Relaxed structures: R-3m MoB2(01-12) on Fm-3m Cu(110)

4 cells of MoB2(01-12) on 10 of Cu(110), with [01-1-1] along [001]; the film is strained by +4.8% and −0.6% in the plane and −0.8% along its normal. The learned potential PET-MAD placed the film on the substrate, for up to three pairs of terminations. DFT then relaxed up to 6 Å on each side of the interface, with the rest of the substrate held and the rest of the film rigid, and the same atoms of each slab alone.

The interface (80 B, 100 Cu and 40 Mo atoms), relaxed in r2SCAN+rVV10:
220
Lattice="0 7.1388 0 -12.6197 0 0 0 0 38.4" pbc="T T F"
Cu -11.354 1.783 7.176
Cu -8.83 1.783 7.176
Cu -6.306 1.783 7.176
Cu -3.782 1.783 7.176
Cu -1.258 1.783 7.176
Cu -11.354 5.352 7.176
Cu -8.83 5.352 7.176
Cu -6.306 5.352 7.176
Cu -3.782 5.352 7.176
Cu -1.258 5.352 7.176
Cu -12.616 3.568 8.311
Cu -10.092 3.568 8.311
Cu -7.568 3.568 8.311
Cu -5.044 3.568 8.311
Cu -2.52 3.568 8.311
Cu -12.616 7.137 8.311
Cu -10.092 7.137 8.311
Cu -7.568 7.137 8.311
Cu -5.044 7.137 8.311
Cu -2.52 7.137 8.311
Cu -11.353 1.785 9.609
Cu -8.829 1.785 9.609
Cu -6.305 1.785 9.609
Cu -3.781 1.785 9.609
Cu -1.257 1.785 9.609
Cu -11.353 5.354 9.609
Cu -8.829 5.354 9.609
Cu -6.305 5.354 9.609
Cu -3.781 5.354 9.609
Cu -1.257 5.354 9.609
Cu -12.618 0 10.844
Cu -10.094 0 10.844
Cu -7.57 0 10.844
Cu -5.046 0 10.844
Cu -2.523 0 10.844
Cu -12.618 3.569 10.844
Cu -10.094 3.569 10.844
Cu -7.57 3.569 10.844
Cu -5.046 3.569 10.844
Cu -2.523 3.569 10.844
Cu -11.358 1.785 12.082
Cu -8.834 1.785 12.082
Cu -6.31 1.785 12.082
Cu -3.786 1.785 12.082
Cu -1.262 1.785 12.082
Cu -11.358 5.354 12.082
Cu -8.834 5.354 12.082
Cu -6.31 5.354 12.082
Cu -3.786 5.354 12.082
Cu -1.262 5.354 12.082
Cu -10.088 0.011 13.333
Cu -7.573 0.004 13.342
Cu -5.058 0.011 13.333
Cu -10.09 3.566 13.341
Cu -7.573 3.569 13.345
Cu -5.056 3.566 13.341
Cu -2.516 3.566 13.343
Cu -0.01 3.566 13.342
Cu -2.528 0.004 13.35
Cu 0.001 0.004 13.35
Cu -1.264 1.742 14.645
Cu -11.345 1.787 14.615
Cu -8.82 1.811 14.636
Cu -6.329 1.811 14.636
Cu -3.804 1.788 14.615
Cu -8.829 5.335 14.61
Cu -6.319 5.335 14.61
Cu -11.352 5.359 14.566
Cu -3.796 5.359 14.565
Cu -1.264 5.397 14.653
Cu -10.062 0.015 15.818
Cu -7.575 0.004 15.832
Cu -5.088 0.015 15.817
Cu -2.495 3.538 15.809
Cu -0.036 3.538 15.808
Cu -12.584 0.046 15.913
Cu -2.567 0.046 15.912
Cu -10.107 3.558 15.873
Cu -7.576 3.57 15.927
Cu -5.044 3.558 15.873
Cu -11.402 5.31 16.978
Cu -3.751 5.31 16.978
Cu -8.859 5.3 17.132
Cu -6.294 5.3 17.132
Cu -11.371 1.834 17.17
Cu -3.782 1.833 17.171
Cu -8.864 1.879 17.224
Cu -6.289 1.879 17.223
Cu -1.267 5.51 17.17
Cu -1.267 1.587 17.377
Cu -2.458 3.606 18.205
Cu -0.078 3.605 18.205
Cu -10.314 7.057 18.18
Cu -7.577 7.124 18.19
Cu -4.841 7.056 18.181
Cu -10.253 3.736 18.603
Cu -4.902 3.736 18.602
Cu -7.577 3.701 18.721
Cu -12.304 5.725 19.22
Cu -2.849 5.726 19.22
Mo -12.291 1.581 19.755
Mo -2.862 1.581 19.755
Mo -9.113 1.568 19.851
Mo -6.041 1.568 19.851
B -1.267 7.079 20.083
B -10.721 7.039 20.159
B -7.577 7.007 20.195
B -4.432 7.039 20.159
B -12.3 3.708 20.34
B -2.854 3.708 20.34
B -9.134 3.689 20.436
B -6.019 3.689 20.436
B -10.738 2.912 20.883
B -7.577 2.919 20.929
B -4.416 2.912 20.883
B -1.267 2.916 20.86
B -9.15 6.72 20.891
B -6.003 6.72 20.891
B -12.317 6.827 20.948
B -2.837 6.827 20.948
Mo -10.719 5.102 21.471
Mo -7.577 5.107 21.486
Mo -4.435 5.102 21.471
Mo -1.267 5.108 21.47
Mo -10.735 0.966 22.207
Mo -7.577 0.961 22.235
Mo -4.419 0.966 22.207
Mo -1.267 0.971 22.191
B -12.311 6.406 22.656
B -9.157 6.403 22.657
B -5.997 6.403 22.657
B -2.843 6.406 22.656
B -10.723 3.096 22.773
B -7.577 3.089 22.802
B -4.43 3.096 22.773
B -1.267 3.109 22.756
B -12.308 2.284 23.404
B -9.155 2.28 23.414
B -5.999 2.28 23.414
B -2.846 2.284 23.404
B -10.732 6.159 23.492
B -7.577 6.158 23.5
B -4.421 6.159 23.492
B -1.267 6.159 23.489
Mo -12.305 4.44 23.943
Mo -9.155 4.438 23.948
Mo -5.998 4.438 23.948
Mo -2.848 4.44 23.943
Mo -12.309 0.309 24.71
Mo -9.155 0.309 24.71
Mo -6 0.309 24.71
Mo -2.845 0.309 24.71
B -12.309 2.454 25.248
B -9.154 2.454 25.248
B -6 2.454 25.248
B -2.845 2.454 25.248
B -10.732 5.744 25.176
B -7.577 5.744 25.176
B -4.422 5.744 25.176
B -1.267 5.744 25.176
B -10.732 1.642 25.925
B -7.577 1.642 25.925
B -4.422 1.642 25.925
B -1.267 1.642 25.925
B -12.309 5.492 25.998
B -9.154 5.492 25.998
B -5.999 5.492 25.998
B -2.844 5.492 25.998
Mo -10.732 3.787 26.464
Mo -7.577 3.787 26.464
Mo -4.422 3.787 26.464
Mo -1.267 3.787 26.464
Mo -10.731 6.798 27.229
Mo -7.576 6.798 27.229
Mo -4.421 6.798 27.229
Mo -1.266 6.798 27.229
B -12.31 5.086 27.693
B -9.155 5.086 27.693
B -6 5.086 27.693
B -2.845 5.086 27.693
B -10.733 1.827 27.75
B -7.579 1.827 27.75
B -4.424 1.827 27.75
B -1.269 1.827 27.75
B -12.31 1.01 28.396
B -9.155 1.01 28.396
B -6 1.01 28.396
B -2.845 1.01 28.396
B -10.733 4.836 28.54
B -7.578 4.836 28.54
B -4.423 4.836 28.54
B -1.268 4.836 28.54
Mo -12.31 3.152 28.951
Mo -9.155 3.152 28.951
Mo -6.001 3.152 28.951
Mo -2.846 3.152 28.951
Mo -12.308 6.149 29.689
Mo -9.153 6.149 29.689
Mo -5.998 6.149 29.689
Mo -2.843 6.149 29.689
B -12.311 1.199 30.331
B -9.156 1.199 30.331
B -6.001 1.199 30.331
B -2.846 1.199 30.331
B -10.733 4.578 30.378
B -7.578 4.578 30.378
B -4.423 4.578 30.378
B -1.268 4.578 30.378
B -10.734 0.487 30.569
B -7.579 0.487 30.569
B -4.424 0.487 30.569
B -1.269 0.487 30.569
B -12.309 4.191 31.027
B -9.155 4.191 31.027
B -6 4.191 31.027
B -2.845 4.191 31.027
Mo -10.735 2.6 31.308
Mo -7.58 2.6 31.308
Mo -4.425 2.6 31.308
Mo -1.27 2.6 31.308

The strained slab of R-3m MoB2(01-12) alone (80 B and 40 Mo atoms), relaxed in r2SCAN+rVV10:
120
Lattice="0 7.1388 0 -12.6197 0 0 0 0 25.6" pbc="T T F"
Mo -12.309 1.577 7.135
Mo -9.154 1.577 7.135
Mo -5.999 1.577 7.135
Mo -2.845 1.577 7.135
B -10.732 7.061 7.32
B -7.577 7.061 7.32
B -4.422 7.061 7.32
B -1.267 7.061 7.32
B -12.309 3.682 7.835
B -9.154 3.682 7.835
B -5.999 3.682 7.835
B -2.845 3.682 7.835
B -12.309 6.682 7.935
B -9.154 6.682 7.935
B -5.999 6.682 7.935
B -2.845 6.683 7.935
B -10.732 2.966 8.051
B -7.577 2.966 8.051
B -4.422 2.966 8.051
B -1.267 2.966 8.051
Mo -10.732 5.148 8.69
Mo -7.577 5.148 8.69
Mo -4.422 5.148 8.69
Mo -1.267 5.148 8.69
Mo -10.732 1.005 9.429
Mo -7.577 1.005 9.429
Mo -4.422 1.005 9.429
Mo -1.267 1.005 9.429
B -12.309 6.451 9.839
B -9.154 6.451 9.839
B -6 6.451 9.839
B -2.845 6.451 9.839
B -10.732 3.123 10.007
B -7.577 3.123 10.007
B -4.422 3.123 10.007
B -1.267 3.123 10.007
B -12.309 2.305 10.628
B -9.154 2.305 10.628
B -6 2.305 10.628
B -2.845 2.305 10.628
B -10.732 6.201 10.689
B -7.577 6.201 10.689
B -4.422 6.201 10.689
B -1.267 6.201 10.689
Mo -12.309 4.475 11.155
Mo -9.155 4.475 11.155
Mo -6 4.475 11.155
Mo -2.845 4.475 11.155
Mo -12.309 0.338 11.921
Mo -9.155 0.338 11.921
Mo -6 0.338 11.921
Mo -2.845 0.338 11.921
B -10.732 5.773 12.387
B -7.577 5.773 12.387
B -4.422 5.773 12.387
B -1.267 5.773 12.387
B -12.309 2.483 12.459
B -9.155 2.483 12.459
B -6 2.483 12.459
B -2.845 2.483 12.459
B -10.732 1.671 13.136
B -7.577 1.671 13.136
B -4.422 1.671 13.136
B -1.267 1.671 13.136
B -12.309 5.521 13.209
B -9.154 5.521 13.209
B -5.999 5.521 13.209
B -2.844 5.521 13.209
Mo -10.732 3.816 13.675
Mo -7.577 3.816 13.675
Mo -4.422 3.816 13.675
Mo -1.267 3.816 13.675
Mo -10.731 6.827 14.44
Mo -7.576 6.827 14.44
Mo -4.421 6.827 14.44
Mo -1.266 6.827 14.44
B -12.31 5.115 14.904
B -9.155 5.115 14.904
B -6 5.115 14.904
B -2.845 5.115 14.904
B -10.734 1.857 14.961
B -7.579 1.857 14.961
B -4.424 1.857 14.961
B -1.269 1.857 14.961
B -12.31 1.04 15.607
B -9.155 1.04 15.607
B -6 1.04 15.607
B -2.845 1.04 15.607
B -10.733 4.865 15.751
B -7.578 4.865 15.751
B -4.423 4.865 15.751
B -1.268 4.865 15.751
Mo -12.31 3.181 16.162
Mo -9.156 3.181 16.162
Mo -6.001 3.181 16.162
Mo -2.846 3.181 16.162
Mo -12.308 6.178 16.9
Mo -9.153 6.178 16.9
Mo -5.998 6.178 16.9
Mo -2.843 6.178 16.9
B -12.311 1.228 17.542
B -9.156 1.228 17.542
B -6.002 1.228 17.542
B -2.846 1.228 17.542
B -10.733 4.607 17.589
B -7.578 4.607 17.589
B -4.423 4.607 17.589
B -1.268 4.607 17.589
B -10.734 0.516 17.78
B -7.579 0.516 17.78
B -4.424 0.516 17.78
B -1.269 0.516 17.78
B -12.309 4.22 18.238
B -9.155 4.22 18.238
B -6 4.22 18.238
B -2.845 4.22 18.238
Mo -10.735 2.629 18.519
Mo -7.58 2.629 18.519
Mo -4.425 2.629 18.519
Mo -1.27 2.629 18.519
